Relaxed structures from a DFT study of H at the Σ3 (112)[1-10] symmetric tilt grain boundary in fcc Cu

They can include metastable forms and reference structures, such as a clean host or a free molecule. Learned potentials proposed many of the starting structures, and made any amorphous part.

A periodic cell (Cu232H), relaxed in r2SCAN with the first 20 atoms held:
233
Lattice="5.0567 6.1932 0 -5.0567 6.1932 0 0 0 42.5377" pbc="T T T"
Cu 0 0.061 0.922
Cu -1.264 4.151 0.874
Cu 1.264 4.15 0.874
Cu -2.528 6.254 0.922
Cu 0 6.254 0.922
Cu 2.528 6.254 0.922
Cu -1.264 10.344 0.874
Cu 1.264 10.344 0.874
Cu -2.529 3.63 40.982
Cu 0 3.63 40.982
Cu 2.529 3.63 40.982
Cu 0 9.823 40.982
Cu -3.793 5.758 41.424
Cu -1.264 5.758 41.424
Cu 1.264 5.758 41.424
Cu 3.793 5.758 41.424
Cu -1.264 1.926 42.401
Cu 1.264 1.926 42.401
Cu -1.264 8.119 42.401
Cu 1.264 8.119 42.401
Cu 0.001 2.328 2.024
Cu -2.527 8.521 2.024
Cu 0.001 8.521 2.024
Cu 2.53 8.521 2.024
Cu -3.791 6.577 2.956
Cu -1.263 6.577 2.956
Cu 1.266 6.577 2.956
Cu 3.794 6.577 2.956
Cu -2.526 4.492 3.238
Cu 0.003 4.492 3.238
Cu 2.531 4.492 3.238
Cu 0.003 10.685 3.238
Cu -1.262 2.529 4.209
Cu 1.266 2.529 4.209
Cu -1.262 8.722 4.209
Cu 1.266 8.722 4.209
Cu 0.001 0.477 5.028
Cu -2.527 6.67 5.028
Cu 0.001 6.67 5.028
Cu 2.529 6.67 5.028
Cu -1.264 4.606 5.555
Cu 1.264 4.606 5.556
Cu -1.264 10.799 5.555
Cu 1.264 10.799 5.555
Cu 0 2.57 6.395
Cu -2.528 8.764 6.395
Cu 0 8.764 6.395
Cu 2.528 8.763 6.395
Cu -3.794 6.692 7.155
Cu -1.266 6.692 7.155
Cu 1.263 6.692 7.155
Cu 3.791 6.692 7.155
Cu -2.531 4.631 7.799
Cu -0.003 4.631 7.8
Cu 2.525 4.631 7.799
Cu -0.003 10.824 7.8
Cu -1.267 2.577 8.58
Cu 1.261 2.577 8.58
Cu -1.267 8.77 8.58
Cu 1.261 8.77 8.58
Cu -0.004 0.509 9.317
Cu -2.533 6.702 9.317
Cu -0.004 6.702 9.317
Cu 2.524 6.702 9.317
Cu -1.27 4.641 10.01
Cu 1.258 4.641 10.01
Cu 3.787 4.641 10.009
Cu 1.259 10.834 10.009
Cu -0.006 2.581 10.766
Cu -2.534 8.774 10.767
Cu -0.006 8.774 10.767
Cu 2.522 8.774 10.767
Cu -3.799 6.71 11.495
Cu -1.271 6.711 11.495
Cu 1.257 6.711 11.495
Cu 3.786 6.711 11.495
Cu -2.536 4.647 12.203
Cu -0.008 4.647 12.203
Cu 2.52 4.647 12.203
Cu -0.008 10.84 12.202
Cu -1.273 2.586 12.96
Cu 1.256 2.586 12.96
Cu -1.272 8.779 12.96
Cu 1.255 8.779 12.96
Cu -0.01 0.523 13.676
Cu -2.537 6.717 13.677
Cu -0.01 6.717 13.677
Cu 2.518 6.717 13.677
Cu -1.275 4.651 14.388
Cu 1.254 4.651 14.388
Cu 3.783 4.652 14.387
Cu 1.253 10.845 14.387
Cu -0.011 2.59 15.163
Cu -2.538 8.784 15.163
Cu -0.011 8.782 15.165
Cu 2.517 8.783 15.164
Cu -3.804 6.726 15.853
Cu -1.275 6.725 15.856
Cu 1.251 6.725 15.856
Cu 3.78 6.726 15.853
Cu -2.543 4.656 16.561
Cu -0.013 4.657 16.562
Cu 2.517 4.656 16.561
Cu -0.013 10.848 16.561
Cu -1.278 2.598 17.387
Cu 1.251 2.598 17.387
Cu -1.278 8.789 17.39
Cu 1.251 8.789 17.39
Cu -0.014 0.542 18.012
Cu -2.541 6.74 18.016
Cu -0.014 6.743 18.023
Cu 2.512 6.74 18.015
Cu -1.28 4.666 18.719
Cu 1.251 4.666 18.719
Cu 3.778 4.653 18.724
Cu 1.25 10.847 18.724
Cu -0.015 2.633 19.672
Cu -2.545 8.834 19.694
Cu -0.015 8.833 19.691
Cu 2.515 8.834 19.694
Cu -3.802 6.68 20.126
Cu -1.279 6.712 20.146
Cu 1.249 6.712 20.145
Cu 3.772 6.679 20.125
Cu -1.276 4.362 21.103
Cu 1.246 4.361 21.103
Cu -1.278 10.523 21.127
Cu 1.247 10.523 21.126
Cu -1.335 2.138 22.023
Cu 1.302 2.138 22.025
Cu -1.27 8.296 22.146
Cu 1.236 8.296 22.146
Cu -2.541 6.191 22.187
Cu -0.016 6.19 22.189
Cu 2.508 6.191 22.187
Cu 5.04 6.189 22.179
H -0.018 1.587 22.939
Cu -2.545 3.925 23.293
Cu -0.017 3.91 23.293
Cu 2.511 3.925 23.292
Cu -0.017 10.126 23.297
Cu -3.799 5.859 24.238
Cu -1.279 5.872 24.224
Cu 1.246 5.872 24.224
Cu 3.766 5.858 24.238
Cu -2.533 7.963 24.541
Cu -0.016 7.964 24.523
Cu 2.501 7.962 24.541
Cu -0.016 1.755 24.662
Cu -1.287 3.75 25.497
Cu 1.255 3.75 25.496
Cu -1.278 9.932 25.497
Cu 1.246 9.932 25.497
Cu -2.541 5.809 26.31
Cu -0.015 5.808 26.305
Cu 2.511 5.809 26.31
Cu -0.015 12.001 26.312
Cu -1.286 1.678 26.872
Cu 1.259 1.678 26.872
Cu -1.274 7.869 26.859
Cu 1.247 7.869 26.858
Cu -2.546 3.719 27.686
Cu -0.013 3.718 27.684
Cu 2.519 3.719 27.686
Cu -0.014 9.911 27.686
Cu -3.805 5.787 28.445
Cu -1.276 5.785 28.44
Cu 1.251 5.786 28.44
Cu 3.78 5.787 28.446
Cu -0.011 1.655 29.101
Cu -2.537 7.848 29.097
Cu -0.011 7.847 29.097
Cu 2.516 7.848 29.097
Cu -1.276 3.707 29.87
Cu 1.255 3.707 29.87
Cu -1.274 9.902 29.873
Cu 1.252 9.901 29.873
Cu -2.537 5.774 30.608
Cu -0.01 5.774 30.606
Cu 2.517 5.774 30.608
Cu -0.01 11.967 30.61
Cu -1.274 1.641 31.305
Cu 1.257 1.641 31.305
Cu -1.272 7.834 31.305
Cu 1.255 7.834 31.305
Cu -2.537 3.701 32.058
Cu -0.008 3.7 32.056
Cu 2.52 3.701 32.058
Cu -0.009 9.894 32.06
Cu -3.799 5.762 32.787
Cu -1.271 5.762 32.787
Cu 1.256 5.763 32.787
Cu 3.784 5.762 32.787
Cu -0.006 1.632 33.495
Cu -2.535 7.825 33.497
Cu -0.006 7.825 33.496
Cu 2.522 7.826 33.497
Cu -1.27 3.692 34.25
Cu 1.258 3.692 34.25
Cu -1.27 9.885 34.252
Cu 1.258 9.885 34.252
Cu -2.533 5.753 34.968
Cu -0.005 5.753 34.969
Cu 2.523 5.753 34.968
Cu -0.005 11.946 34.968
Cu -1.268 1.624 35.68
Cu 1.26 1.624 35.68
Cu -1.268 7.817 35.68
Cu 1.26 7.817 35.68
Cu -2.532 3.684 36.455
Cu -0.003 3.684 36.455
Cu 2.524 3.684 36.455
Cu -0.004 9.877 36.456
Cu -3.795 5.741 37.145
Cu -1.267 5.74 37.145
Cu 1.262 5.74 37.145
Cu 3.79 5.741 37.145
Cu -0.002 1.617 37.854
Cu -2.53 7.81 37.853
Cu -0.002 7.81 37.854
Cu 2.527 7.81 37.853
Cu -1.265 3.674 38.681
Cu 1.263 3.674 38.681
Cu -1.265 9.867 38.681
Cu 1.263 9.867 38.681
Cu -2.529 5.725 39.306
Cu -0.001 5.725 39.306
Cu 2.528 5.725 39.306
Cu 0 11.918 39.307
Cu -1.264 1.609 40.013
Cu 1.265 1.609 40.013
Cu -1.263 7.802 40.013
Cu 1.265 7.802 40.013

A periodic cell (Cu232H), relaxed in r2SCAN with the first 20 atoms held:
233
Lattice="5.0567 6.1932 0 -5.0567 6.1932 0 0 0 42.5377" pbc="T T T"
Cu 0 0.061 0.922
Cu -1.264 4.151 0.874
Cu 1.264 4.15 0.874
Cu -2.528 6.254 0.922
Cu 0 6.254 0.922
Cu 2.528 6.254 0.922
Cu -1.264 10.344 0.874
Cu 1.264 10.344 0.874
Cu -2.529 3.63 40.982
Cu 0 3.63 40.982
Cu 2.529 3.63 40.982
Cu 0 9.823 40.982
Cu -3.793 5.758 41.424
Cu -1.264 5.758 41.424
Cu 1.264 5.758 41.424
Cu 3.793 5.758 41.424
Cu -1.264 1.926 42.401
Cu 1.264 1.926 42.401
Cu -1.264 8.119 42.401
Cu 1.264 8.119 42.401
Cu 0.001 2.331 2.024
Cu -2.527 8.524 2.024
Cu 0.002 8.524 2.024
Cu 2.53 8.524 2.024
Cu -3.791 6.586 2.959
Cu -1.263 6.586 2.959
Cu 1.266 6.586 2.959
Cu 3.794 6.586 2.959
Cu -2.525 4.501 3.232
Cu 0.003 4.501 3.233
Cu 2.531 4.501 3.232
Cu 0.003 10.694 3.233
Cu -1.262 2.544 4.208
Cu 1.267 2.544 4.208
Cu -1.262 8.737 4.208
Cu 1.267 8.737 4.208
Cu 0.002 0.498 5.031
Cu -2.527 6.691 5.031
Cu 0.002 6.691 5.031
Cu 2.53 6.691 5.031
Cu -1.263 4.627 5.552
Cu 1.265 4.627 5.551
Cu -1.263 10.82 5.552
Cu 1.265 10.82 5.551
Cu 0.001 2.595 6.395
Cu -2.528 8.789 6.395
Cu 0.001 8.788 6.395
Cu 2.529 8.788 6.395
Cu -3.793 6.719 7.157
Cu -1.264 6.719 7.157
Cu 1.264 6.719 7.156
Cu 3.792 6.719 7.157
Cu -2.53 4.66 7.797
Cu -0.002 4.66 7.799
Cu 2.526 4.66 7.799
Cu -0.003 10.853 7.797
Cu -1.267 2.608 8.58
Cu 1.262 2.608 8.581
Cu -1.266 8.801 8.58
Cu 1.262 8.801 8.58
Cu -0.004 0.542 9.319
Cu -2.531 6.735 9.319
Cu -0.002 6.735 9.319
Cu 2.524 6.735 9.319
Cu -3.797 4.676 10.007
Cu -1.269 4.676 10.01
Cu 1.26 4.676 10.012
Cu 3.788 4.676 10.01
Cu -0.006 2.618 10.767
Cu -2.532 8.811 10.767
Cu -0.004 8.811 10.767
Cu 2.524 8.811 10.767
Cu -3.798 6.748 11.495
Cu -1.268 6.749 11.498
Cu 1.259 6.749 11.5
Cu 3.785 6.749 11.498
Cu -2.536 4.686 12.201
Cu -0.008 4.687 12.207
Cu 2.523 4.687 12.207
Cu -0.006 10.88 12.201
Cu -1.273 2.627 12.961
Cu 1.257 2.627 12.957
Cu -1.269 8.821 12.961
Cu 1.257 8.821 12.961
Cu -0.008 0.566 13.676
Cu -2.536 6.759 13.676
Cu -0.008 6.759 13.685
Cu 2.52 6.76 13.685
Cu -3.802 4.697 14.39
Cu -1.277 4.698 14.389
Cu 1.256 4.697 14.393
Cu 3.788 4.699 14.389
Cu -0.015 2.638 15.156
Cu -2.532 8.832 15.156
Cu -0.006 8.828 15.166
Cu 2.516 8.828 15.166
Cu -3.803 6.768 15.857
Cu -1.277 6.777 15.863
Cu 1.254 6.774 15.869
Cu 3.786 6.777 15.863
Cu -2.541 4.699 16.568
Cu -0.022 4.71 16.563
Cu 2.528 4.711 16.564
Cu -0.01 10.892 16.568
Cu 1.252 2.629 17.317
Cu -1.287 2.638 17.393
Cu -1.265 8.831 17.393
Cu 1.252 8.836 17.398
Cu -0.015 0.578 18.033
Cu -2.538 6.771 18.033
Cu -0.015 6.789 18.038
Cu 2.519 6.788 18.038
Cu -3.806 4.694 18.739
Cu -1.292 4.696 18.741
Cu 3.795 4.696 18.741
Cu 1.252 4.761 18.735
H 1.252 3.113 18.936
Cu -0.003 8.87 19.717
Cu 2.506 8.87 19.716
Cu -0.076 2.639 19.809
Cu -2.478 8.832 19.811
Cu -3.806 6.703 20.169
Cu -1.264 6.715 20.165
Cu 1.251 6.746 20.176
Cu 3.767 6.715 20.165
Cu -1.286 4.392 21.146
Cu -1.268 10.586 21.146
Cu 1.251 10.569 21.143
Cu 1.251 4.396 21.16
Cu -1.282 2.154 22.129
Cu -1.275 8.348 22.129
Cu 1.25 8.345 22.145
Cu -0.014 0.052 22.216
Cu 1.25 2.148 22.156
Cu -2.541 6.246 22.215
Cu -0.013 6.245 22.223
Cu 2.514 6.244 22.223
Cu -2.545 3.968 23.305
Cu -0.018 3.963 23.305
Cu 2.517 3.963 23.305
Cu -0.013 10.161 23.305
Cu -3.807 5.902 24.249
Cu -1.28 5.899 24.251
Cu 1.249 5.896 24.254
Cu 3.778 5.899 24.251
Cu -0.017 1.793 24.509
Cu -2.543 7.986 24.51
Cu -0.016 7.987 24.5
Cu 2.513 7.987 24.5
Cu -1.281 3.746 25.49
Cu 1.249 3.745 25.491
Cu -1.279 9.94 25.49
Cu 1.249 9.94 25.49
Cu -2.544 5.792 26.319
Cu -0.016 5.792 26.321
Cu 2.515 5.792 26.321
Cu -0.014 11.985 26.319
Cu -1.278 1.665 26.831
Cu 1.25 1.665 26.834
Cu -1.278 7.858 26.831
Cu 1.251 7.858 26.828
Cu -2.542 3.696 27.678
Cu -0.014 3.696 27.679
Cu 2.515 3.696 27.679
Cu -0.014 9.89 27.678
Cu -3.805 5.769 28.443
Cu -1.277 5.769 28.443
Cu 1.252 5.769 28.442
Cu 3.781 5.769 28.443
Cu -0.011 1.637 29.082
Cu -2.539 7.83 29.082
Cu -0.01 7.83 29.08
Cu 2.517 7.83 29.081
Cu -1.275 3.69 29.865
Cu 1.254 3.69 29.864
Cu -1.275 9.883 29.864
Cu 1.253 9.883 29.865
Cu -2.538 5.758 30.605
Cu -0.01 5.758 30.604
Cu 2.519 5.758 30.604
Cu -0.009 11.951 30.605
Cu -1.273 1.626 31.294
Cu 1.256 1.626 31.295
Cu -1.272 7.819 31.294
Cu 1.256 7.819 31.294
Cu -2.537 3.686 32.052
Cu -0.008 3.686 32.052
Cu 2.52 3.686 32.052
Cu -0.008 9.879 32.052
Cu -3.8 5.75 32.783
Cu -1.271 5.75 32.782
Cu 1.257 5.75 32.782
Cu 3.785 5.75 32.782
Cu -0.006 1.62 33.49
Cu -2.534 7.814 33.49
Cu -0.006 7.814 33.489
Cu 2.522 7.814 33.49
Cu -1.27 3.681 34.246
Cu 1.259 3.681 34.247
Cu -1.27 9.874 34.246
Cu 1.259 9.874 34.246
Cu -2.533 5.744 34.965
Cu -0.005 5.744 34.964
Cu 2.524 5.744 34.964
Cu -0.005 11.937 34.965
Cu -1.268 1.616 35.676
Cu 1.261 1.616 35.676
Cu -1.268 7.809 35.676
Cu 1.261 7.809 35.676
Cu -2.532 3.677 36.452
Cu -0.003 3.677 36.452
Cu 2.525 3.677 36.452
Cu -0.003 9.87 36.452
Cu -3.795 5.735 37.143
Cu -1.266 5.735 37.143
Cu 1.262 5.735 37.142
Cu 3.79 5.735 37.143
Cu -0.001 1.612 37.851
Cu -2.53 7.805 37.851
Cu -0.001 7.805 37.851
Cu 2.527 7.805 37.851
Cu -1.265 3.671 38.679
Cu 1.263 3.671 38.679
Cu -1.265 9.864 38.679
Cu 1.263 9.864 38.679
Cu -2.529 5.722 39.306
Cu 0 5.723 39.305
Cu 2.528 5.722 39.305
Cu 0 11.916 39.305
Cu -1.263 1.607 40.012
Cu 1.265 1.608 40.012
Cu -1.263 7.801 40.012
Cu 1.265 7.801 40.012

A periodic cell (Cu232H), relaxed in r2SCAN with the first 20 atoms held:
233
Lattice="5.0567 6.1932 0 -5.0567 6.1932 0 0 0 42.5377" pbc="T T T"
Cu 0 0.061 0.922
Cu -1.264 4.151 0.874
Cu 1.264 4.15 0.874
Cu -2.528 6.254 0.922
Cu 0 6.254 0.922
Cu 2.528 6.254 0.922
Cu -1.264 10.344 0.874
Cu 1.264 10.344 0.874
Cu -2.529 3.63 40.982
Cu 0 3.63 40.982
Cu 2.529 3.63 40.982
Cu 0 9.823 40.982
Cu -3.793 5.758 41.424
Cu -1.264 5.758 41.424
Cu 1.264 5.758 41.424
Cu 3.793 5.758 41.424
Cu -1.264 1.926 42.401
Cu 1.264 1.926 42.401
Cu -1.264 8.119 42.401
Cu 1.264 8.119 42.401
Cu 0.002 2.328 2.023
Cu -2.527 8.521 2.023
Cu 0.002 8.521 2.023
Cu 2.53 8.521 2.023
Cu -3.791 6.578 2.956
Cu -1.262 6.578 2.956
Cu 1.266 6.578 2.956
Cu 3.794 6.578 2.956
Cu -2.525 4.493 3.236
Cu 0.003 4.493 3.236
Cu 2.532 4.493 3.236
Cu 0.003 10.686 3.236
Cu -1.261 2.53 4.208
Cu 1.267 2.53 4.208
Cu -1.261 8.723 4.208
Cu 1.267 8.723 4.208
Cu 0.002 0.479 5.027
Cu -2.526 6.672 5.028
Cu 0.002 6.672 5.028
Cu 2.53 6.672 5.027
Cu -1.263 4.608 5.554
Cu 1.266 4.608 5.554
Cu -1.263 10.801 5.553
Cu 1.266 10.801 5.554
Cu 0.001 2.572 6.393
Cu -2.527 8.765 6.393
Cu 0.001 8.765 6.393
Cu 2.53 8.765 6.393
Cu -3.793 6.694 7.154
Cu -1.264 6.694 7.154
Cu 1.265 6.694 7.154
Cu 3.793 6.694 7.154
Cu -2.53 4.633 7.797
Cu -0.001 4.633 7.798
Cu 2.527 4.633 7.798
Cu -0.001 10.826 7.798
Cu -1.266 2.579 8.578
Cu 1.263 2.579 8.578
Cu -1.265 8.772 8.578
Cu 1.263 8.772 8.578
Cu -0.002 0.511 9.315
Cu -2.531 6.704 9.315
Cu -0.002 6.704 9.315
Cu 2.526 6.705 9.315
Cu -1.268 4.643 10.007
Cu 1.261 4.643 10.007
Cu 3.789 4.643 10.007
Cu 1.261 10.836 10.007
Cu -0.004 2.583 10.764
Cu -2.532 8.777 10.764
Cu -0.004 8.777 10.764
Cu 2.525 8.777 10.764
Cu -3.797 6.713 11.493
Cu -1.268 6.713 11.493
Cu 1.26 6.713 11.493
Cu 3.788 6.713 11.493
Cu -2.534 4.649 12.2
Cu -0.005 4.649 12.2
Cu 2.523 4.649 12.2
Cu -0.006 10.842 12.199
Cu -1.27 2.588 12.957
Cu 1.258 2.588 12.957
Cu -1.27 8.781 12.957
Cu 1.258 8.781 12.957
Cu -0.007 0.526 13.674
Cu -2.534 6.719 13.674
Cu -0.007 6.718 13.674
Cu 2.521 6.719 13.674
Cu -3.8 4.654 14.384
Cu -1.272 4.653 14.385
Cu 1.257 4.653 14.385
Cu 3.785 4.654 14.384
Cu -0.008 2.592 15.16
Cu -2.535 8.785 15.16
Cu -0.008 8.784 15.161
Cu 2.52 8.785 15.16
Cu -3.801 6.728 15.851
Cu -1.272 6.727 15.853
Cu 1.255 6.727 15.853
Cu 3.783 6.728 15.851
Cu -2.54 4.657 16.558
Cu -0.009 4.658 16.559
Cu 2.521 4.657 16.558
Cu -0.01 10.849 16.558
Cu -1.275 2.598 17.383
Cu 1.255 2.598 17.383
Cu -1.275 8.79 17.386
Cu 1.255 8.79 17.385
Cu -0.011 0.541 18.009
Cu -2.538 6.739 18.014
Cu -0.011 6.745 18.021
Cu 2.517 6.739 18.014
Cu -1.275 4.668 18.715
Cu 1.253 4.667 18.715
Cu 3.781 4.654 18.722
Cu 1.253 10.847 18.722
Cu -0.012 2.634 19.669
Cu -2.544 8.832 19.684
Cu -0.012 8.833 19.686
Cu 2.521 8.832 19.683
Cu -3.803 6.677 20.126
Cu -1.275 6.714 20.145
Cu 1.252 6.715 20.145
Cu 3.78 6.677 20.125
Cu -1.28 4.362 21.096
Cu 1.258 4.363 21.096
Cu -1.276 10.513 21.123
Cu 1.253 10.513 21.123
Cu -1.338 2.119 22.006
Cu 1.313 2.12 22.006
Cu -2.543 6.188 22.184
Cu -0.012 6.181 22.185
Cu 2.519 6.188 22.185
Cu 5.045 6.188 22.172
Cu -1.263 8.29 22.152
Cu 1.237 8.29 22.152
H -0.014 2.218 23.053
Cu -2.55 3.926 23.293
Cu -0.013 3.914 23.297
Cu 2.524 3.926 23.293
Cu -0.013 10.127 23.296
Cu -3.803 5.871 24.226
Cu -1.276 5.871 24.219
Cu 1.25 5.87 24.219
Cu 3.778 5.871 24.226
Cu -0.012 7.968 24.53
Cu -2.528 7.961 24.552
Cu 2.504 7.96 24.55
Cu -0.013 1.745 24.701
Cu -1.289 3.76 25.51
Cu 1.265 3.761 25.509
Cu -1.274 9.942 25.497
Cu 1.25 9.942 25.496
Cu -2.541 5.822 26.306
Cu -0.011 5.818 26.302
Cu 2.518 5.823 26.306
Cu -0.011 12.015 26.309
Cu -1.284 1.69 26.889
Cu 1.265 1.69 26.888
Cu -1.269 7.879 26.862
Cu 1.25 7.879 26.862
Cu -2.545 3.73 27.691
Cu -0.009 3.729 27.69
Cu 2.526 3.73 27.691
Cu -0.01 9.924 27.685
Cu -3.802 5.797 28.447
Cu -1.273 5.796 28.439
Cu 1.256 5.797 28.439
Cu 3.785 5.797 28.447
Cu -0.007 1.664 29.11
Cu -2.532 7.858 29.104
Cu -0.007 7.859 29.099
Cu 2.518 7.858 29.104
Cu -1.273 3.718 29.872
Cu 1.259 3.718 29.872
Cu -1.269 9.912 29.877
Cu 1.255 9.912 29.877
Cu -2.533 5.783 30.609
Cu -0.006 5.784 30.606
Cu 2.521 5.783 30.609
Cu -0.006 11.976 30.613
Cu -1.271 1.65 31.309
Cu 1.261 1.65 31.309
Cu -1.268 7.843 31.308
Cu 1.258 7.843 31.308
Cu -2.533 3.709 32.061
Cu -0.005 3.709 32.058
Cu 2.523 3.709 32.061
Cu -0.005 9.902 32.064
Cu -3.796 5.77 32.789
Cu -1.268 5.77 32.788
Cu 1.259 5.77 32.788
Cu 3.787 5.77 32.789
Cu -0.003 1.639 33.498
Cu -2.531 7.833 33.499
Cu -0.003 7.832 33.499
Cu 2.525 7.833 33.499
Cu -1.267 3.699 34.252
Cu 1.261 3.698 34.252
Cu -1.268 9.891 34.254
Cu 1.262 9.891 34.254
Cu -2.53 5.759 34.97
Cu -0.002 5.759 34.97
Cu 2.526 5.759 34.97
Cu -0.002 11.952 34.969
Cu -1.266 1.63 35.682
Cu 1.262 1.63 35.682
Cu -1.266 7.822 35.682
Cu 1.262 7.822 35.682
Cu -2.529 3.688 36.456
Cu -0.001 3.688 36.457
Cu 2.527 3.689 36.457
Cu -0.001 9.882 36.457
Cu -3.793 5.745 37.146
Cu -1.265 5.744 37.146
Cu 1.264 5.744 37.147
Cu 3.792 5.745 37.146
Cu 0 1.62 37.854
Cu -2.528 7.813 37.854
Cu 0 7.813 37.854
Cu 2.528 7.814 37.854
Cu -1.264 3.677 38.682
Cu 1.264 3.676 38.682
Cu -1.264 9.87 38.682
Cu 1.264 9.87 38.682
Cu -2.528 5.727 39.307
Cu 0 5.727 39.307
Cu 2.529 5.727 39.307
Cu 0.001 11.92 39.307
Cu -1.262 1.61 40.013
Cu 1.266 1.61 40.013
Cu -1.262 7.803 40.013
Cu 1.266 7.803 40.013
